Relaxed crystal structures

Pt3Se2 (P-62m), relaxed in r2SCAN+rVV10:
{"group": "P-62m", "cell": {"a": 6.304, "c": 2.722}, "sites": [["Pt", "3f", 0.2372, 0, 0], ["Se", "2c", "1/3", "2/3", 0]]}

Pt3Se2 (R32), relaxed in r2SCAN+rVV10:
{"group": "R32", "cell": {"a": 6.412, "c": 7.816}, "sites": [["Pt", "9e", 0.2484, 0, 0.5], ["Se", "6c", 0, 0, 0.2332]]}

Pt3Se2 (P-3m1), relaxed in r2SCAN+rVV10:
{"group": "P-3m1", "cell": {"a": 5.312, "c": 5.351}, "sites": [["Pt", "3e", 0.5, 0, 0], ["Se", "2d", "1/3", "2/3", 0.3501]]}

Pt3Se2 (P-3m1), relaxed in r2SCAN+rVV10:
{"group": "P-3m1", "cell": {"a": 3.684, "c": 8.515}, "sites": [["Pt", "1a", 0, 0, 0], ["Pt", "2d", "1/3", "2/3", 0.1858], ["Se", "2d", "2/3", "1/3", 0.3243]]}

Pt3Se2 (C2/m), relaxed in r2SCAN+rVV10:
{"group": "C2/m", "cell": {"a": 11.966, "b": 3.761, "c": 61.533, "beta": 92.06}, "sites": [["Pt", "2a", 0, 0, 0], ["Pt", "4i", 0.6505, 0, 0.0447], ["Pt", "4i", 0.3003, 0, 0.0894], ["Pt", "4i", 0.9507, 0, 0.1341], ["Pt", "4i", 0.6046, 0, 0.1786], ["Pt", "4i", 0.2594, 0, 0.2227], ["Pt", "4i", 0.9109, 0, 0.2674], ["Pt", "4i", 0.5736, 0, 0.3112], ["Pt", "4i", 0.5744, 0, 0.3538], ["Pt", "4i", 0.9095, 0, 0.3514], ["Pt", "4i", 0.2404, 0, 0.3524], ["Pt", "4i", 0.7471, 0, 0.3857], ["Pt", "4i", 0.079, 0, 0.3863], ["Pt", "4i", 0.4109, 0, 0.3852], ["Pt", "4i", 0.582, 0, 0.4184], ["Pt", "4i", 0.9151, 0, 0.4182], ["Pt", "4i", 0.2496, 0, 0.4185], ["Pt", "4i", 0.7507, 0, 0.4511], ["Pt", "4i", 0.0836, 0, 0.4508], ["Pt", "4i", 0.4169, 0, 0.451], ["Pt", "4i", 0.5836, 0, 0.4835], ["Pt", "4i", 0.9172, 0, 0.4837], ["Pt", "4i", 0.2503, 0, 0.4837], ["Se", "4i", 0.6392, 0, 0.0038], ["Se", "4i", 0.2895, 0, 0.0485], ["Se", "4i", 0.0112, 0, 0.0409], ["Se", "4i", 0.9393, 0, 0.0932], ["Se", "4i", 0.6612, 0, 0.0856], ["Se", "4i", 0.5898, 0, 0.1377], ["Se", "4i", 0.3116, 0, 0.1304], ["Se", "4i", 0.2436, 0, 0.1819], ["Se", "4i", 0.965, 0, 0.1753], ["Se", "4i", 0.8978, 0, 0.226], ["Se", "4i", 0.6198, 0, 0.2195], ["Se", "4i", 0.5489, 0, 0.2708], ["Se", "4i", 0.2734, 0, 0.2638], ["Se", "4i", 0.2096, 0, 0.3141], ["Se", "4i", 0.936, 0, 0.3119]]}

Pt3Se2 (Cmmm), relaxed in r2SCAN+rVV10:
{"group": "Cmmm", "cell": {"a": 3.708, "b": 222.332, "c": 3.716}, "sites": [["Pt", "2a", 0, 0, 0], ["Pt", "4j", 0, 0.5143, 0.5], ["Pt", "4i", 0, 0.0285, 0], ["Pt", "4j", 0, 0.5428, 0.5], ["Pt", "4i", 0, 0.0571, 0], ["Pt", "4j", 0, 0.5713, 0.5], ["Pt", "4i", 0, 0.0856, 0], ["Pt", "4j", 0, 0.5999, 0.5], ["Pt", "4i", 0, 0.1141, 0], ["Pt", "4j", 0, 0.6284, 0.5], ["Pt", "4i", 0, 0.1427, 0], ["Pt", "4j", 0, 0.6569, 0.5], ["Pt", "4i", 0, 0.1712, 0], ["Pt", "4j", 0, 0.6855, 0.5], ["Pt", "4i", 0, 0.1998, 0], ["Pt", "4i", 0, 0.2175, 0], ["Pt", "4j", 0, 0.7141, 0.5], ["Pt", "4j", 0, 0.226, 0.5], ["Pt", "4i", 0, 0.7263, 0], ["Pt", "4i", 0, 0.2354, 0], ["Pt", "4j", 0, 0.7359, 0.5], ["Pt", "4j", 0, 0.2453, 0.5], ["Pt", "4i", 0, 0.7452, 0], ["Se", "4j", 0, 0.0071, 0.5], ["Se", "4j", 0, 0.0214, 0.5], ["Se", "4j", 0, 0.0357, 0.5], ["Se", "4j", 0, 0.0499, 0.5], ["Se", "4j", 0, 0.0642, 0.5], ["Se", "4j", 0, 0.0785, 0.5], ["Se", "4j", 0, 0.0927, 0.5], ["Se", "4j", 0, 0.107, 0.5], ["Se", "4j", 0, 0.1213, 0.5], ["Se", "4j", 0, 0.1355, 0.5], ["Se", "4j", 0, 0.1498, 0.5], ["Se", "4j", 0, 0.1641, 0.5], ["Se", "4j", 0, 0.1783, 0.5], ["Se", "4j", 0, 0.1926, 0.5], ["Se", "4j", 0, 0.207, 0.5]]}

Pt3Se2 (P21/m), relaxed in r2SCAN+rVV10:
{"group": "P2_1/m", "cell": {"a": 6.351, "b": 3.753, "c": 63.212, "beta": 91.25}, "sites": [["Pt", "2e", 0.8515, 0.25, 0.0052], ["Pt", "2e", 0.5496, 0.75, 0.015], ["Pt", "2e", 0.251, 0.25, 0.0252], ["Pt", "2e", 0.9501, 0.75, 0.0352], ["Pt", "2e", 0.6475, 0.25, 0.0452], ["Pt", "2e", 0.3484, 0.75, 0.0556], ["Pt", "2e", 0.0435, 0.25, 0.0651], ["Pt", "2e", 0.7448, 0.75, 0.0755], ["Pt", "2e", 0.4405, 0.25, 0.0854], ["Pt", "2e", 0.1374, 0.75, 0.0953], ["Pt", "2e", 0.8395, 0.25, 0.1061], ["Pt", "2e", 0.5368, 0.75, 0.1151], ["Pt", "2e", 0.239, 0.25, 0.1258], ["Pt", "2e", -0.0619, 0.75, 0.1363], ["Pt", "2e", 0.6549, 0.25, 0.1466], ["Pt", "2e", 0.3413, 0.75, 0.1552], ["Pt", "2e", 0.0332, 0.25, 0.1681], ["Pt", "2e", 0.152, 0.25, 0.2473], ["Pt", "2e", 0.6509, 0.75, 0.2479], ["Pt", "2e", 0.1861, 0.25, 0.3313], ["Pt", "2e", 0.6862, 0.75, 0.3313], ["Pt", "2e", 0.2182, 0.25, 0.4156], ["Pt", "2e", 0.7182, 0.75, 0.4156], ["Pt", "2e", 0.25, 0.25, 0.5], ["Se", "2e", 0.4335, 0.25, 0.1785], ["Se", "2e", 0.9162, 0.75, 0.1897], ["Se", "2e", 0.4903, 0.25, 0.2682], ["Se", "2e", 0.9951, 0.75, 0.2682], ["Se", "2e", 0.8095, 0.25, 0.227], ["Se", "2e", 0.3128, 0.75, 0.2264], ["Se", "2e", 0.5264, 0.25, 0.352], ["Se", "2e", 0.0267, 0.75, 0.352], ["Se", "2e", 0.8458, 0.25, 0.3106], ["Se", "2e", 0.3458, 0.75, 0.3106], ["Se", "2e", 0.5585, 0.25, 0.4363], ["Se", "2e", 0.0585, 0.75, 0.4363], ["Se", "2e", 0.8778, 0.25, 0.3949], ["Se", "2e", 0.3778, 0.75, 0.3949], ["Se", "2e", 0.9096, 0.25, 0.4793], ["Se", "2e", 0.4097, 0.75, 0.4793]]}

Pt3Se2 (P-1), relaxed in r2SCAN+rVV10:
{"group": "P-1", "cell": {"a": 6.591, "b": 4.61, "c": 35.892, "alpha": 90.05, "beta": 90.08, "gamma": 90.26}, "sites": [["Pt", "1a", 0, 0, 0], ["Pt", "2i", 0.3308, 0.3327, 0.0007], ["Pt", "2i", 0.165, 0.6631, 0.0528], ["Pt", "2i", 0.8323, 0.5014, 0.1527], ["Pt", "2i", 0.163, 0.1689, 0.1534], ["Pt", "2i", 0.5015, 0.8334, 0.1521], ["Pt", "2i", 0.997, 0.8395, 0.2055], ["Pt", "2i", 0.6676, 0.1627, 0.0999], ["Pt", "2i", 0.6641, 0.0011, 0.3052], ["Pt", "2i", 0.9938, 0.3356, 0.3061], ["Pt", "2i", 0.3323, 0.67, 0.3047], ["Pt", "2i", 0.8278, 0.6652, 0.3582], ["Pt", "2i", 0.499, 0.3392, 0.2527], ["Pt", "2i", 0.4972, 0.5009, 0.4571], ["Pt", "2i", 0.8341, 0.1655, 0.4575], ["Pt", "2i", 0.1675, 0.8299, 0.4572], ["Pt", "2i", 0.3314, 0.1662, 0.4042], ["Pt", "1f", 0.5, 0, 0.5], ["Pt", "2i", 0.8339, 0.6712, 0.5008], ["Se", "2i", 0.4669, 0.9618, 0.0441], ["Se", "2i", 0.8642, 0.365, 0.0423], ["Se", "2i", 0.2983, 0.5409, 0.197], ["Se", "2i", 0.3664, 0.4613, 0.1085], ["Se", "2i", 0.6968, 0.1368, 0.1952], ["Se", "2i", 0.9678, 0.8656, 0.1103], ["Se", "2i", 0.1296, 0.9646, 0.3497], ["Se", "2i", 0.1975, 0.04, 0.2613], ["Se", "2i", 0.5279, 0.3662, 0.3475], ["Se", "2i", 0.8002, 0.6369, 0.263], ["Se", "2i", 0.0323, 0.4634, 0.4146], ["Se", "2i", 0.6305, 0.8694, 0.4143]]}

Pt3Se2 (P21/c), relaxed in r2SCAN+rVV10:
{"group": "P2_1/n", "cell": {"a": 6.595, "b": 4.614, "c": 35.87, "beta": 90.06}, "sites": [["Pt", "4e", 0.0032, 0.2448, 0.0221], ["Pt", "4e", 0.3302, 0.5826, 0.0231], ["Pt", "4e", 0.665, 0.9215, 0.0216], ["Pt", "4e", 0.1676, 0.9161, 0.0755], ["Pt", "4e", 0.8348, 0.7518, 0.1741], ["Pt", "4e", 0.1666, 0.4209, 0.1742], ["Pt", "4e", 0.5051, 0.087, 0.1731], ["Pt", "4e", 0.9997, 0.0905, 0.2263], ["Pt", "4e", 0.6716, 0.4154, 0.121], ["Se", "4e", 0.465, 0.2145, 0.064], ["Se", "4e", 0.8682, 0.6188, 0.0645], ["Se", "4e", 0.3008, 0.7915, 0.2179], ["Se", "4e", 0.3703, 0.7155, 0.1294], ["Se", "4e", 0.6984, 0.3879, 0.2163], ["Se", "4e", 0.9705, 0.1163, 0.1315]]}

Pt3Se2 (Pnnm), relaxed in r2SCAN+rVV10:
{"group": "Pnnm", "cell": {"a": 4.622, "b": 10.341, "c": 3.828}, "sites": [["Pt", "2a", 0, 0, 0], ["Pt", "4g", 0.1565, 0.3936, 0], ["Se", "4g", 0.3555, 0.1671, 0]]}
